Relaxed structures from a DFT study of atomic Cl adsorbed on bare monoclinic ZrO2(001)

They can include metastable forms and reference structures, such as a clean host or a free molecule. Learned potentials proposed many of the starting structures, and made any amorphous part.

A slab (1 Cl, 64 O and 32 Zr atoms, net moment 1 μB), relaxed in r2SCAN+rVV10 with the first 24 atoms held:
97
Lattice="10.2553 0 0 0 10.4642 0 0 0 27" pbc="T T F"
O 4.068 3.734 5
O 9.196 3.734 5
O 4.068 8.966 5
O 9.196 8.966 5
O 1.314 1.067 5.239
O 6.441 1.067 5.239
O 1.314 6.299 5.239
O 6.441 6.299 5.239
Zr 2.827 5.001 5.897
Zr 7.954 5.001 5.897
Zr 2.827 10.233 5.897
Zr 7.954 10.233 5.897
Zr 0.121 2.426 6.085
Zr 5.249 2.426 6.085
Zr 0.121 7.658 6.085
Zr 5.249 7.658 6.085
O 1.55 3.726 6.686
O 6.678 3.726 6.686
O 1.55 8.959 6.686
O 6.678 8.959 6.686
O 3.697 1.302 6.989
O 8.825 1.302 6.989
O 3.697 6.534 6.989
O 8.825 6.534 6.989
O 3.952 3.98 7.608
O 9.082 3.996 7.607
O 3.959 9.228 7.584
O 9.089 9.221 7.613
O 0.927 1.582 7.986
O 6.048 1.591 7.984
O 0.927 6.817 7.968
O 6.061 6.815 7.965
Zr 2.49 2.841 8.516
Zr 7.623 2.834 8.493
Zr 2.499 8.072 8.485
Zr 7.632 8.06 8.503
Zr 4.799 0.231 8.813
Zr 9.944 0.224 8.829
Zr 4.832 5.447 8.798
Zr 9.928 5.479 8.811
O 1.227 4.192 9.335
O 6.371 4.168 9.336
O 1.228 9.406 9.349
O 6.39 9.449 9.299
O 8.389 1.328 9.747
O 3.269 6.533 9.716
O 8.393 6.55 9.726
O 3.238 1.307 9.776
O 3.636 9.114 10.144
O 3.605 3.858 10.241
O 8.737 3.89 10.233
O 8.774 9.134 10.25
O 5.663 6.241 10.613
O 0.538 6.309 10.65
O 0.509 1.048 10.687
O 5.601 1.003 10.694
Zr 2.109 5.023 11.129
Zr 7.203 10.214 11.137
Zr 7.2 4.992 11.168
Zr 2.129 10.239 11.155
Zr 4.396 7.62 11.416
Zr 9.482 2.396 11.464
Zr 9.613 7.681 11.527
Zr 4.338 2.344 11.565
O 6.045 8.79 11.908
O 0.748 3.726 11.998
O 5.887 3.663 12.008
O 0.906 8.937 12.073
O 2.915 6.501 12.341
O 7.997 1.266 12.382
O 8.075 6.523 12.355
O 2.829 1.217 12.505
O 3.405 9.083 12.736
O 3.131 3.949 12.912
O 8.265 3.966 12.956
O 8.34 9.194 12.988
O 5.337 6.713 13.237
O 5.22 1.549 13.388
O 0.118 1.584 13.383
O 0.189 6.862 13.382
Zr 1.48 2.993 13.819
Zr 6.821 7.956 13.801
Zr 6.665 2.849 13.887
Zr 1.852 8.089 13.939
Zr 4.082 5.418 14.041
Zr 9.15 5.54 14.045
Zr 8.999 0.356 14.078
Zr 4.061 10.421 14.148
O 0.359 4.257 14.743
O 0.153 9.296 14.741
O 5.676 9.357 14.653
O 5.578 4.229 14.772
O 7.822 1.576 15.024
O 2.836 6.603 14.956
O 7.895 6.719 14.993
O 2.546 9.575 15.097
Cl 3.017 2.108 15.626

A slab (64 O and 32 Zr atoms), relaxed in r2SCAN+rVV10 with the first 24 atoms held:
96
Lattice="10.2553 0 0 0 10.4642 0 0 0 27" pbc="T T F"
O 4.068 3.734 5
O 9.196 3.734 5
O 4.068 8.966 5
O 9.196 8.966 5
O 1.314 1.067 5.239
O 6.441 1.067 5.239
O 1.314 6.299 5.239
O 6.441 6.299 5.239
Zr 2.827 5.001 5.897
Zr 7.954 5.001 5.897
Zr 2.827 10.233 5.897
Zr 7.954 10.233 5.897
Zr 0.121 2.426 6.085
Zr 5.249 2.426 6.085
Zr 0.121 7.658 6.085
Zr 5.249 7.658 6.085
O 1.55 3.726 6.686
O 6.678 3.726 6.686
O 1.55 8.959 6.686
O 6.678 8.959 6.686
O 3.697 1.302 6.989
O 8.825 1.302 6.989
O 3.697 6.534 6.989
O 8.825 6.534 6.989
O 3.959 3.983 7.607
O 9.084 3.99 7.606
O 3.954 9.224 7.581
O 9.079 9.22 7.615
O 6.071 6.797 7.945
O 0.935 1.563 7.971
O 6.059 1.566 7.984
O 0.932 6.812 7.957
Zr 2.495 2.829 8.502
Zr 7.62 2.831 8.492
Zr 7.641 8.035 8.511
Zr 2.494 8.069 8.486
Zr 4.808 0.209 8.821
Zr 9.938 0.224 8.829
Zr 4.846 5.452 8.794
Zr 9.939 5.473 8.804
O 1.238 4.184 9.335
O 6.369 4.166 9.348
O 6.327 9.339 9.387
O 1.193 9.37 9.397
O 3.249 1.297 9.742
O 8.357 1.3 9.742
O 3.292 6.534 9.688
O 8.393 6.501 9.689
O 3.621 9.119 10.129
O 3.619 3.853 10.234
O 8.737 3.869 10.228
O 8.754 9.104 10.236
O 0.494 1.084 10.647
O 0.588 6.345 10.635
O 5.73 6.308 10.616
O 5.593 0.993 10.698
Zr 2.131 5.034 11.101
Zr 2.127 10.274 11.146
Zr 7.234 4.999 11.163
Zr 7.202 10.178 11.164
Zr 4.429 7.663 11.412
Zr 9.403 2.346 11.473
Zr 4.36 2.365 11.545
Zr 9.713 7.748 11.569
O 5.924 3.642 12.004
O 0.704 3.767 12.017
O 0.818 9.148 12.196
O 5.84 9.055 12.184
O 3.104 6.391 12.251
O 8.193 6.5 12.328
O 7.929 1.229 12.363
O 2.741 1.36 12.401
O 3.289 9.055 12.672
O 3.163 3.944 12.94
O 8.348 9.126 12.892
O 8.293 3.941 12.959
O 0.041 1.567 13.325
O 5.416 6.764 13.291
O 0.328 6.926 13.368
O 5.174 1.52 13.455
Zr 1.537 2.872 13.607
Zr 6.635 2.9 13.926
Zr 7.082 7.743 13.86
Zr 4.633 10.07 13.937
Zr 9.442 5.42 13.962
Zr 3.996 5.577 14.034
Zr 8.977 0.277 14.124
Zr 1.743 8.537 14.155
O 0.614 4.168 14.742
O 5.427 4.242 14.752
O 2.818 6.897 14.885
O 6.188 9.209 14.854
O 0.127 9.558 14.893
O 7.795 1.63 15.001
O 8.14 6.463 14.987
O 3.043 9.886 15.026
